Relaxed surfaces of Al3Sn2Nb15 (R-3)

Miller indices refer to the conventional cell with roughly a = 7.4 Å, c = 45.3 Å. A slab's termination, or an adsorbate's site, needn't be the most stable one. Unless it was free, the lattice is the bulk crystal's, which may come from another functional.

A (2-1-13) slab (18 Al, 90 Nb and 12 Sn atoms), relaxed in r2SCAN with the first 47 atoms held:
120
Lattice="12.8259 0 0 -2.1376 15.5328 0 0 0 25.5554" pbc="T T F"
Nb -0.046 14.074 10.793
Nb 2.672 1.701 10.925
Nb 5.915 1.716 10.986
Al 8.551 5.56 10.974
Nb 1.603 9.419 11.023
Nb 11.187 9.404 10.962
Nb 2.184 12.579 11.155
Al 4.275 4.092 11.334
Nb 4.231 11.13 11.497
Nb 4.83 14.284 11.65
Sn 0 2.69 11.678
Nb 2.624 6.461 11.739
Nb 5.931 6.46 11.733
Nb 8.041 14.303 11.727
Nb 6.449 9.625 11.861
Al 8.551 1.157 12.055
Nb 8.514 8.186 12.196
Nb 6.963 3.575 12.362
Nb 10.102 3.59 12.423
Nb 9.12 11.347 12.381
Sn 2.138 15.25 12.408
Nb -0.525 11.365 12.456
Nb 10.685 6.661 12.55
Al 10.688 13.768 12.772
Nb 0.004 5.342 12.993
Nb 11.213 0.637 13.088
Nb 0.586 8.413 13.121
Sn 6.413 12.285 13.136
Nb 1.568 0.656 13.163
Nb 3.725 8.428 13.182
Nb 2.174 3.817 13.348
Al 2.138 10.846 13.489
Nb 4.239 2.378 13.682
Nb 4.758 5.543 13.811
Nb 8.065 5.541 13.805
Nb 0.509 13.232 13.817
Sn 10.688 9.312 13.865
Nb 3.72 13.251 13.894
Nb 6.458 0.873 14.046
Al 6.413 7.91 14.209
Nb 6.367 14.957 14.389
Nb 9.085 2.584 14.521
Nb 12.327 2.599 14.582
Al 2.138 6.443 14.57
Nb 4.774 10.287 14.558
Nb 8.016 10.301 14.618
Nb 8.596 13.461 14.751
Nb 12.418 0.701 7.602
Nb 8.317 8.783 7.578
Al 10.88 3.222 7.877
Nb 8.334 11.589 7.893
Sn 6.303 1.843 8.071
Nb 10.504 10.304 8.08
Nb -0.421 5.755 8.222
Nb 9.226 5.42 8.316
Nb 1.716 13.368 8.273
Nb -1.575 13.643 8.267
Al 2.232 0.332 8.516
Nb -0.001 8.646 8.519
Nb 3.731 2.934 8.842
Nb 1.952 7.348 8.804
Sn 8.434 14.416 8.769
Nb 0.541 2.608 8.876
Nb 6.078 10.256 8.872
Nb 2.734 10.628 9.004
Nb 4.275 5.762 9.136
Al 4.349 12.904 9.244
Nb 6.359 4.412 9.5
Nb 7.118 7.539 9.502
Nb 10.127 7.517 9.466
Sn -0.006 11.432 9.507
Nb 2.671 15.248 9.546
Nb 5.826 15.526 9.525
Nb 8.545 2.973 9.695
Nb 10.656 1.499 10.093
Nb 1.664 4.652 10.086
Al 8.567 9.911 10.054
Nb 11.183 4.728 10.207
Sn 4.294 8.438 10.246
Nb 6.955 12.283 10.248
Nb 10.098 12.345 10.175
Nb -2.101 15.515 10.415
Al -0.03 7.001 10.724
Al 10.717 5.002 14.822
Nb 10.657 12.007 15.14
Sn 6.405 3.574 15.313
Nb -0.499 7.278 15.318
Nb 9.069 7.379 15.316
Nb 1.594 15.256 15.293
Nb -1.55 15.185 15.366
Al 2.118 2.093 15.488
Nb 0.035 10.518 15.455
Nb 2.142 9.037 15.846
Sn 10.7 0.555 16.033
Nb 3.574 4.464 16.033
Nb 2.718 12.003 16.02
Nb 5.87 12.297 16.001
Nb 0.572 4.492 16.067
Nb 4.31 7.582 16.058
Al 4.197 14.627 16.297
Nb 6.472 6.258 16.439
Nb 7.961 1.352 16.534
Nb 4.603 1.745 16.663
Nb 6.965 9.088 16.741
Nb 10.087 9.331 16.738
Nb 8.735 4.722 16.779
Sn 0.122 13.135 16.771
Nb 10.673 3.312 16.99
Al 8.452 11.675 17.019
Nb 1.484 6.574 17.219
Nb 10.123 13.895 17.287
Nb 6.824 14.169 17.276
Nb 11.133 6.229 17.37
Nb 0.182 1.713 17.467
Sn 4.376 10.155 17.469
Al -0.205 8.758 17.641
Nb 2.336 0.428 17.655
Nb 11.09 11.327 17.927
Nb 2.389 3.238 17.957
Al 8.595 7.256 18.025

A (11-23) slab (18 Al, 90 Nb and 12 Sn atoms), relaxed in r2SCAN with the first 42 atoms held:
120
Lattice="12.8259 0 0 -2.1376 15.5328 0 0 0 25.4159" pbc="T T F"
Sn 0 2.69 10.834
Nb 10.644 11.137 10.986
Nb 11.213 0.218 11.133
Nb 1.568 0.2 11.208
Al 4.275 4.092 11.178
Nb 6.999 7.977 11.167
Nb 10.138 7.962 11.228
Nb 8.596 12.58 11.353
Al 8.551 5.56 11.539
Nb 6.367 14.073 11.725
Nb 6.963 3.158 11.85
Nb 10.102 3.143 11.911
Al 0 7.028 11.899
Nb 2.707 10.92 11.869
Nb 5.888 10.902 11.944
Nb 4.32 15.516 12.092
Sn 4.275 8.43 12.243
Nb 4.239 1.485 12.466
Nb 2.624 6.005 12.634
Nb 5.931 6.006 12.628
Al 8.551 9.963 12.62
Nb -1.582 13.863 12.581
Nb 1.628 13.844 12.658
Nb 2.174 2.916 12.836
Sn 0 11.402 12.973
Nb 0.004 4.432 13.228
Nb 9.085 1.28 13.305
Nb 11.187 8.973 13.308
Al 4.275 12.885 13.337
Nb 12.327 1.265 13.365
Nb 10.685 5.806 13.446
Nb 1.603 8.958 13.369
Sn 8.551 14.368 13.701
Nb 8.514 7.322 13.837
Nb 4.758 4.231 14.045
Nb 8.065 4.233 14.039
Nb 6.922 11.926 14.015
Al 2.138 0.274 14.054
Nb 10.133 11.908 14.092
Nb 6.449 8.752 14.207
Sn 6.413 1.808 14.43
Nb 4.231 10.255 14.582
Nb 4.532 0.896 7.705
Nb 8.109 1.266 7.842
Al 10.714 4.859 7.85
Nb 3.524 8.741 7.786
Nb 0.657 8.85 7.835
Nb 4.188 11.758 7.774
Al 1.992 6.395 8
Nb 2.068 13.439 7.984
Nb 0.531 3.947 8.315
Nb 0.05 14.847 8.285
Nb -0.624 11.787 8.395
Nb 3.708 4.206 8.455
Al 6.377 7.854 8.491
Sn 10.608 9.258 8.453
Nb -0.086 0.874 8.601
Nb 9.318 11.845 8.567
Nb 10.645 2.282 8.964
Nb -0.541 6.915 9.042
Nb 4.791 14.881 8.99
Nb 7.874 14.904 8.961
Nb 9.001 6.819 9.055
Al 2.052 10.808 9.158
Nb 8.538 3.771 9.324
Sn 6.498 12.335 9.301
Nb 5.908 2.1 9.549
Nb 2.732 2.18 9.588
Nb 6.448 5.217 9.656
Nb 4.739 9.858 9.651
Nb 4.261 6.642 9.834
Nb 8.061 9.848 9.765
Al 10.689 13.821 9.828
Sn 2.149 15.255 10.229
Nb 2.083 8.19 10.283
Nb 1.631 5.029 10.429
Nb 0.493 12.815 10.416
Nb 3.74 12.773 10.367
Al 8.537 1.158 10.543
Nb 11.189 5.158 10.533
Nb -0.023 9.587 10.592
Al 10.697 3.223 14.701
Nb 5.78 14.819 14.718
Nb 3.738 7.044 14.817
Nb 2.674 14.898 14.805
Nb 0.566 7.091 14.857
Nb 2.204 11.716 14.971
Al 2.136 4.668 15.052
Al 6.402 6.095 15.394
Nb 0.018 13.228 15.372
Nb 0.57 2.358 15.498
Nb 9.037 10.039 15.463
Nb 3.676 2.233 15.613
Nb -0.467 10.007 15.571
Nb 10.735 14.667 15.699
Sn 10.6 7.544 15.9
Nb 10.741 0.662 16.03
Al 2.199 9.06 16.082
Nb -0.464 5.044 16.182
Nb 9.15 5.044 16.223
Nb 4.819 12.977 16.191
Nb 8.128 12.984 16.213
Nb 8.579 2.117 16.287
Nb 6.551 3.547 16.689
Nb 7.788 8.034 16.655
Sn 6.459 10.602 16.746
Nb 2.6 0.241 16.812
Nb 4.871 8.086 16.822
Al 10.744 11.988 16.754
Nb 5.991 0.481 16.914
Nb 4.195 5.024 16.905
Nb 2.213 6.424 17.248
Al 6.452 15.001 17.349
Nb 11.153 3.135 17.423
Nb 3.615 10.979 17.379
Nb 1.751 3.441 17.485
Nb 0.068 8.09 17.457
Nb 0.724 11.064 17.481
Sn 2.245 13.571 17.472
Sn 0.093 0.964 18.051

A (11-20) slab (18 Al, 90 Nb and 12 Sn atoms), relaxed in r2SCAN with the first 50 atoms held:
120
Lattice="12.8259 0 0 4.2753 15.085 0 0 0 25.9128" pbc="T T F"
Nb 4.801 2.258 11.093
Nb 13.376 5.284 11.088
Nb 4.774 11.279 11.118
Nb 13.335 14.316 11.1
Nb 7.981 2.258 11.17
Nb 3.689 5.284 11.151
Nb 9.037 8.236 11.171
Nb 12.343 8.236 11.165
Nb 8.016 11.279 11.18
Nb 16.546 14.316 11.18
Nb 4.272 8.236 12.006
Nb 14.927 9.801 12.026
Nb 12.862 11.279 12.044
Nb 10.644 12.827 12.049
Nb 2.092 0.769 12.067
Nb 12.87 2.258 12.08
Nb 10.652 3.806 12.085
Nb 8.587 5.284 12.103
Nb 6.417 6.849 12.122
Nb 8.596 14.316 12.062
Nb 6.968 0.769 12.949
Nb 2.672 3.806 12.948
Nb 10.179 0.769 13.028
Nb 5.915 3.806 13.011
Nb 11.171 6.849 12.964
Nb 14.477 6.849 12.958
Nb 6.999 9.801 12.978
Nb 10.138 9.801 13.041
Nb 5.888 12.827 13.036
Nb 15.533 12.827 12.959
Al 0 0 13.916
Sn 4.275 1.527 13.916
Al 8.551 3.008 13.916
Sn 12.826 4.587 13.916
Al 4.275 6.031 13.916
Al 8.551 7.543 13.916
Al 12.826 9.054 13.916
Sn 4.275 10.498 13.916
Al 8.551 12.077 13.916
Sn 12.826 13.558 13.916
Nb 11.213 2.258 14.795
Nb 6.963 5.284 14.79
Nb 11.187 11.279 14.82
Nb 6.922 14.316 14.803
Nb 1.568 2.258 14.872
Nb 10.102 5.284 14.853
Nb 2.624 8.236 14.873
Nb 5.931 8.236 14.867
Nb 14.429 11.279 14.883
Nb 10.133 14.316 14.882
Nb 11.122 2.119 7.594
Nb 1.799 2.475 7.628
Nb 6.814 14.229 7.595
Nb 10.354 5.512 7.656
Nb 2.569 8.105 7.671
Nb 6.04 8.557 7.664
Nb 14.653 11.527 7.656
Nb 10.239 14.631 7.65
Nb 8.504 0.693 8.546
Nb 6.433 2.125 8.495
Nb 4.132 3.738 8.534
Nb 10.656 8.122 8.521
Nb 8.396 9.758 8.506
Nb 6.397 11.249 8.541
Nb 4.22 12.803 8.463
Nb 14.94 14.282 8.489
Nb 2.136 5.273 8.554
Nb 12.829 6.773 8.555
Nb 0.569 0.811 9.064
Nb 12.274 3.777 9.143
Nb 8.08 6.84 9.142
Nb 12.321 12.862 9.126
Nb 3.74 0.744 9.199
Nb 9.243 3.788 9.188
Nb 4.719 6.965 9.217
Nb 3.726 9.792 9.202
Nb 13.564 9.8 9.22
Nb 9.043 12.974 9.169
Sn 6.44 4.603 10.16
Sn 10.72 10.558 10.156
Sn 10.717 1.517 10.297
Al 2.106 2.98 10.292
Al 10.674 6.011 10.309
Al 2.145 7.551 10.277
Al 6.404 9.023 10.314
Al 14.949 12.084 10.286
Sn 6.394 13.588 10.294
Al 10.681 15.055 10.297
Nb 8.526 0.763 15.79
Nb 6.444 2.296 15.814
Nb 4.318 3.781 15.828
Nb 2.184 5.266 15.827
Nb 12.804 6.843 15.838
Nb 10.656 8.313 15.754
Nb 8.584 9.786 15.787
Nb 6.456 11.301 15.817
Nb 4.25 12.846 15.817
Nb 14.971 14.339 15.8
Nb 8.052 6.889 16.608
Nb 0.411 0.687 16.679
Nb 3.789 0.868 16.658
Nb 9.01 3.692 16.671
Nb 12.307 3.798 16.701
Nb 4.735 6.7 16.682
Nb 13.321 9.674 16.695
Nb 3.747 9.804 16.679
Nb 9.066 12.681 16.674
Nb 12.348 12.836 16.674
Al 10.677 5.931 17.433
Al 10.614 14.97 17.411
Al 2.032 2.983 17.455
Al 2.218 7.619 17.507
Al 6.288 9.005 17.457
Al 14.975 11.926 17.468
Sn 10.663 1.546 17.603
Sn 6.488 4.635 17.63
Sn 10.772 10.594 17.642
Sn 6.541 13.754 17.67
Nb 13.528 5.532 18.134
Nb 4.97 11.5 18.142

A (10-11) slab (24 Al, 120 Nb and 16 Sn atoms), relaxed in r2SCAN:
160
Lattice="14.8101 0 0 3.7025 15.2357 0 0 0 27.5602" pbc="T T F"
Al 3.72 1.07 7.755
Nb 13.8 4.507 7.753
Nb 1.685 3.402 7.899
Nb 12.119 12.019 7.901
Sn 3.727 5.535 8.027
Sn 11.072 5.619 7.958
Nb 9.226 3.409 8.1
Nb 14.244 1.778 8.186
Nb 6.687 1.693 8.322
Nb 15.899 9.112 8.345
Nb 8.415 9.024 8.351
Nb 13.093 7.818 8.571
Nb 5.684 7.868 8.555
Nb 15.592 6.044 8.846
Nb 13.897 13.657 8.815
Nb 8.061 6.116 8.896
Al 3.743 9.949 8.902
Nb 6.483 13.541 8.853
Al 11.092 9.822 8.96
Nb 9.172 12.101 9.082
Nb 16.464 12.174 9.054
Sn 3.681 14.31 9.237
Sn 11.067 14.328 9.224
Nb 12.184 2.895 9.335
Nb 4.736 2.987 9.385
Nb 6.645 10.483 9.429
Nb 14.023 10.531 9.39
Nb 9.198 1.505 9.604
Nb 1.815 1.463 9.654
Nb 10.082 7.409 10.045
Nb 2.71 7.453 10.013
Nb 8.255 14.933 9.978
Nb 15.663 14.863 10.062
Al 7.386 3.645 10.16
Al 14.828 3.637 10.157
Nb 13.021 5.865 10.254
Nb 5.548 5.964 10.321
Nb 2.748 4.277 10.535
Nb 10.151 4.254 10.529
Nb 4.756 11.922 10.601
Nb 12.106 11.922 10.604
Al 7.41 8.102 10.733
Al 14.839 8.085 10.688
Nb 9.207 10.325 10.95
Nb 16.614 10.356 10.872
Nb 6.503 1.157 11.189
Nb 13.901 1.168 11.176
Nb 12.14 8.644 11.239
Nb 4.705 8.673 11.2
Al 7.437 12.544 11.327
Al 14.799 12.531 11.35
Nb 5.587 14.739 11.524
Nb 12.97 14.757 11.518
Nb 8.343 5.688 11.828
Sn 3.709 1.802 11.886
Sn 11.097 1.801 11.879
Nb 15.797 5.668 11.877
Nb 10.132 13.219 11.87
Nb 17.541 13.196 11.853
Nb 5.502 4.088 12.18
Nb 12.895 4.087 12.181
Nb 0.905 2.414 12.542
Nb 8.317 2.44 12.549
Al 3.693 6.301 12.521
Al 11.088 6.294 12.52
Nb 6.516 10.111 12.527
Nb 13.951 10.082 12.534
Nb 9.255 8.488 12.85
Nb 16.646 8.479 12.828
Nb 6.434 6.972 13.136
Nb 13.846 6.99 13.111
Sn 3.715 10.722 13.134
Nb 8.382 14.567 13.128
Nb 15.791 14.575 13.112
Sn 11.137 10.723 13.153
Nb 5.511 13.026 13.42
Nb 12.903 13.045 13.486
Al 7.404 0.013 13.786
Nb 2.785 3.861 13.757
Nb 10.18 3.859 13.765
Nb 8.322 11.375 13.803
Nb 15.737 11.377 13.795
Al 3.703 15.222 13.774
Nb 5.597 2.21 14.14
Nb 13.014 2.191 14.075
Nb 2.726 0.669 14.432
Nb 10.127 0.661 14.448
Sn 7.392 4.514 14.426
Sn 14.78 4.513 14.408
Nb 12.071 8.246 14.449
Nb 4.673 8.264 14.424
Nb 1.852 6.748 14.711
Nb 9.271 6.756 14.732
Nb 4.591 5.125 15.033
Nb 11.966 5.154 15.026
Al 7.415 8.935 15.039
Al 14.83 8.942 15.04
Nb 10.202 12.822 15.019
Nb 17.6 12.796 15.012
Nb 5.605 11.147 15.38
Nb 13.022 11.149 15.379
Nb 0.976 2.017 15.69
Nb 8.377 2.04 15.707
Nb 2.765 9.548 15.732
Nb 10.121 9.568 15.683
Sn 7.399 13.434 15.674
Sn 14.821 13.434 15.681
Nb 5.52 0.496 16.036
Nb 12.948 0.479 16.042
Al 3.67 2.692 16.234
Al 11.118 2.704 16.21
Nb 13.778 6.592 16.321
Nb 6.402 6.563 16.36
Nb 4.605 14.079 16.371
Nb 12.017 14.067 16.384
Nb 1.9 4.911 16.61
Nb 9.303 4.88 16.688
Al 3.698 7.133 16.827
Al 11.079 7.151 16.872
Nb 6.351 3.313 16.96
Nb 13.812 3.314 16.956
Nb 8.359 10.959 17.025
Nb 15.766 10.982 17.031
Nb 5.56 9.272 17.239
Nb 12.896 9.371 17.306
Al 3.721 11.59 17.4
Al 11.09 11.599 17.403
Nb 10.255 0.372 17.498
Nb 8.397 7.783 17.547
Nb 15.835 7.827 17.516
Nb 2.853 0.302 17.582
Nb 9.293 13.773 17.906
Nb 16.72 13.731 17.956
Nb 4.462 4.753 18.131
Nb 11.895 4.704 18.17
Nb 6.371 12.249 18.175
Nb 13.733 12.341 18.225
Sn 7.426 0.925 18.324
Sn 14.851 0.908 18.336
Nb 1.936 3.135 18.479
Nb 9.454 3.061 18.506
Al 14.826 5.414 18.6
Nb 12.02 1.578 18.745
Nb 4.625 1.694 18.707
Al 7.364 5.287 18.658
Nb 3.046 9.119 18.665
Nb 10.325 9.191 18.715
Nb 5.423 7.368 19.005
Nb 12.825 7.417 18.989
Nb 10.019 6.124 19.215
Nb 2.693 6.212 19.21
Nb 4.42 13.543 19.238
Nb 11.673 13.458 19.375
Sn 7.381 9.701 19.533
Nb 16.692 11.827 19.461
Sn 14.845 9.616 19.602
Nb 13.799 3.217 19.659
Nb 9.423 11.834 19.661
Nb 12.117 10.729 19.807
Al 7.388 14.166 19.806
